Relaxed structures from a DFT study of C2H5 adsorbed on Ni/Si-terminated NiSi(010) (axes b < a < c)

They can include metastable forms and reference structures, such as a clean host or a free molecule. Learned potentials proposed many of the starting structures, and made any amorphous part.

A slab (C2H5Ni40Si40), relaxed in rev-vdW-DF2 with the first 32 atoms held:
87
Lattice="11.2008 0 0 -5.6004 10.3126 0 0 0 22.5" pbc="T T F"
Ni 1.742 0.04 6
Ni 7.342 0.04 6
Si -0.473 0.931 6
Si 5.128 0.931 6
Ni 1.058 2.618 6
Ni 6.659 2.618 6
Si 3.273 3.509 6
Si 8.873 3.509 6
Ni 1.742 5.196 6
Ni 7.343 5.196 6
Si -0.473 6.087 6
Si 5.128 6.087 6
Ni 1.058 7.774 6
Ni 6.659 7.774 6
Si -2.328 8.666 6
Si 3.273 8.666 6
Si 2.328 1.647 7.682
Si 7.928 1.647 7.682
Ni -1.058 2.538 7.682
Ni 4.542 2.538 7.682
Si 0.473 4.225 7.682
Si 6.073 4.225 7.682
Ni -1.742 5.117 7.682
Ni 3.858 5.117 7.682
Si -3.273 6.803 7.682
Si 2.328 6.803 7.682
Ni -1.058 7.695 7.682
Ni 4.542 7.695 7.682
Si 0.473 9.382 7.682
Si 6.073 9.382 7.682
Ni -1.742 10.273 7.682
Ni 3.858 10.273 7.682
Si -0.439 0.941 9.33
Si 8.864 3.528 9.335
Ni 1.759 5.199 9.34
Ni 7.342 5.207 9.346
Si -0.452 6.097 9.341
Si 5.138 6.091 9.339
Ni 6.657 7.784 9.349
Si 3.25 8.67 9.344
Ni 7.324 0.05 9.391
Ni 1.755 0.051 9.367
Si 5.112 0.947 9.371
Ni 1.077 2.632 9.357
Ni 6.646 2.629 9.362
Si 3.289 3.493 9.378
Ni 1.05 7.794 9.364
Si -2.33 8.68 9.357
Si 7.987 1.679 10.998
Ni -1.046 2.563 10.977
Si 0.483 4.243 11.027
Si 6.048 4.218 11.029
Ni -1.711 5.13 11.007
Ni 3.866 5.119 11.008
Si -3.276 6.779 11.03
Si 2.331 6.787 11.03
Ni -1.081 7.694 11.026
Ni 4.518 7.682 11.004
Si 6.039 9.367 11.02
Ni 3.886 10.283 10.977
Si 2.331 1.649 11.071
Ni 4.519 2.522 11.132
Si 0.423 9.395 11.073
Ni -1.73 10.285 11.075
Ni 7.388 0.106 12.484
Ni 6.73 2.669 12.534
Ni 1.682 0.062 12.557
Si -0.428 0.935 12.64
Ni 1.037 2.678 12.584
Ni 1.727 5.247 12.598
Ni 7.343 5.202 12.562
Ni 1.069 7.812 12.562
Ni 6.615 7.777 12.557
Si -2.488 8.63 12.6
Si 3.196 8.659 12.629
Si 3.182 3.533 12.695
Si 8.862 3.499 12.673
Si 5.189 6.029 12.673
Si -0.405 6.079 12.67
Si 5.231 0.933 12.782
C 4.584 0.726 14.569
H 3.519 1.018 14.59
H -0.982 9.963 14.817
H 5.383 2.618 15.33
H 6.46 1.228 15.575
C 5.406 1.542 15.572
H 5.013 1.423 16.594

A slab (C2H5Ni40Si40), relaxed in rev-vdW-DF2 with the first 32 atoms held:
87
Lattice="11.2008 0 0 -5.6004 10.3126 0 0 0 22.5" pbc="T T F"
Ni 1.742 0.04 6
Ni 7.342 0.04 6
Si -0.473 0.931 6
Si 5.128 0.931 6
Ni 1.058 2.618 6
Ni 6.659 2.618 6
Si 3.273 3.509 6
Si 8.873 3.509 6
Ni 1.742 5.196 6
Ni 7.343 5.196 6
Si -0.473 6.087 6
Si 5.128 6.087 6
Ni 1.058 7.774 6
Ni 6.659 7.774 6
Si -2.328 8.666 6
Si 3.273 8.666 6
Si 2.328 1.647 7.682
Si 7.928 1.647 7.682
Ni -1.058 2.538 7.682
Ni 4.542 2.538 7.682
Si 0.473 4.225 7.682
Si 6.073 4.225 7.682
Ni -1.742 5.117 7.682
Ni 3.858 5.117 7.682
Si -3.273 6.803 7.682
Si 2.328 6.803 7.682
Ni -1.058 7.695 7.682
Ni 4.542 7.695 7.682
Si 0.473 9.382 7.682
Si 6.073 9.382 7.682
Ni -1.742 10.273 7.682
Ni 3.858 10.273 7.682
Si -0.439 0.941 9.329
Si 8.862 3.526 9.332
Ni 1.761 5.198 9.34
Ni 7.342 5.207 9.345
Si -0.452 6.099 9.34
Si 5.139 6.09 9.339
Ni 6.658 7.785 9.349
Si 3.25 8.669 9.344
Ni 7.323 0.05 9.393
Ni 1.756 0.051 9.369
Si 5.11 0.947 9.374
Ni 1.077 2.632 9.356
Ni 6.645 2.628 9.362
Si 3.29 3.492 9.379
Ni 1.05 7.795 9.366
Si -2.327 8.682 9.36
Si 7.989 1.681 10.996
Ni -1.047 2.563 10.972
Si 0.48 4.243 11.023
Si 6.049 4.217 11.03
Ni -1.713 5.128 10.997
Ni 3.868 5.116 11.009
Si -3.277 6.777 11.03
Si 2.335 6.785 11.028
Ni -1.083 7.695 11.032
Ni 4.52 7.68 11.002
Si 6.036 9.368 11.019
Ni 3.884 10.283 10.974
Si 2.328 1.651 11.071
Ni 4.52 2.521 11.139
Si 0.423 9.395 11.077
Ni -1.726 10.29 11.085
Ni 7.393 0.107 12.481
Ni 6.742 2.674 12.536
Ni 1.674 0.068 12.557
Si -0.436 0.936 12.642
Ni 1.029 2.68 12.583
Ni 1.725 5.246 12.595
Ni 7.347 5.201 12.563
Ni 1.071 7.806 12.557
Ni 6.612 7.777 12.556
Si -2.5 8.639 12.588
Si 3.197 8.657 12.627
Si 3.175 3.532 12.694
Si 8.876 3.502 12.678
Si 5.191 6.027 12.673
Si -0.408 6.072 12.666
Si 5.244 0.947 12.794
C 4.619 0.806 14.6
H 3.522 0.937 14.607
H -1.021 8.946 14.884
H 5.045 1.691 15.107
H 0.521 9.703 15.323
C -0.571 9.846 15.34
H -0.897 9.877 16.391

A slab (C2H5Ni40Si40), relaxed in rev-vdW-DF2 with the first 32 atoms held:
87
Lattice="11.2008 0 0 -5.6004 10.3126 0 0 0 22.5" pbc="T T F"
Ni 1.742 0.04 6
Ni 7.342 0.04 6
Si -0.473 0.931 6
Si 5.128 0.931 6
Ni 1.058 2.618 6
Ni 6.659 2.618 6
Si 3.273 3.509 6
Si 8.873 3.509 6
Ni 1.742 5.196 6
Ni 7.343 5.196 6
Si -0.473 6.087 6
Si 5.128 6.087 6
Ni 1.058 7.774 6
Ni 6.659 7.774 6
Si -2.328 8.666 6
Si 3.273 8.666 6
Si 2.328 1.647 7.682
Si 7.928 1.647 7.682
Ni -1.058 2.538 7.682
Ni 4.542 2.538 7.682
Si 0.473 4.225 7.682
Si 6.073 4.225 7.682
Ni -1.742 5.117 7.682
Ni 3.858 5.117 7.682
Si -3.273 6.803 7.682
Si 2.328 6.803 7.682
Ni -1.058 7.695 7.682
Ni 4.542 7.695 7.682
Si 0.473 9.382 7.682
Si 6.073 9.382 7.682
Ni -1.742 10.273 7.682
Ni 3.858 10.273 7.682
Ni 7.347 0.048 9.347
Si -0.447 0.936 9.342
Si 8.838 3.518 9.33
Si -0.455 6.109 9.33
Ni 1.063 7.791 9.345
Ni 6.642 7.779 9.341
Si -2.344 8.675 9.34
Si 3.264 8.667 9.341
Ni 1.752 0.057 9.364
Si 5.132 0.95 9.357
Ni 1.08 2.633 9.389
Ni 6.646 2.632 9.364
Si 3.298 3.522 9.378
Ni 1.761 5.201 9.363
Ni 7.324 5.207 9.363
Si 5.111 6.069 9.382
Si 7.951 1.635 11.029
Ni -1.091 2.545 10.969
Si 0.411 4.258 10.992
Ni -1.75 5.146 10.968
Si -3.274 6.832 11.021
Si 2.35 6.795 11.034
Ni -1.084 7.707 11.005
Ni 4.532 7.694 11.014
Si 0.48 9.357 11.028
Si 6.064 9.365 11.023
Ni -1.718 10.275 11.021
Ni 3.877 10.264 10.999
Si 2.377 1.664 11.076
Ni 4.531 2.545 11.095
Si 6.074 4.211 11.073
Ni 3.884 5.097 11.146
Ni 0.995 2.683 12.474
Ni 1.669 5.239 12.534
Ni 7.387 0.039 12.564
Ni 1.726 0.073 12.554
Si -0.406 0.921 12.62
Si 5.286 0.884 12.602
Ni 6.719 2.641 12.586
Si 8.837 3.512 12.64
Ni 7.379 5.259 12.562
Ni 1.056 7.782 12.564
Ni 6.681 7.835 12.594
Si -0.459 6.075 12.669
Si 5.237 6.122 12.669
Si 3.209 8.603 12.686
Si -2.388 8.661 12.676
Si 3.154 3.501 12.807
C 3.637 3.127 14.625
H 5.829 3.194 14.602
H 3.54 2.029 14.724
H 2.807 3.555 15.216
C 4.973 3.6 15.183
H 5.066 4.696 15.16
H 5.11 3.267 16.225
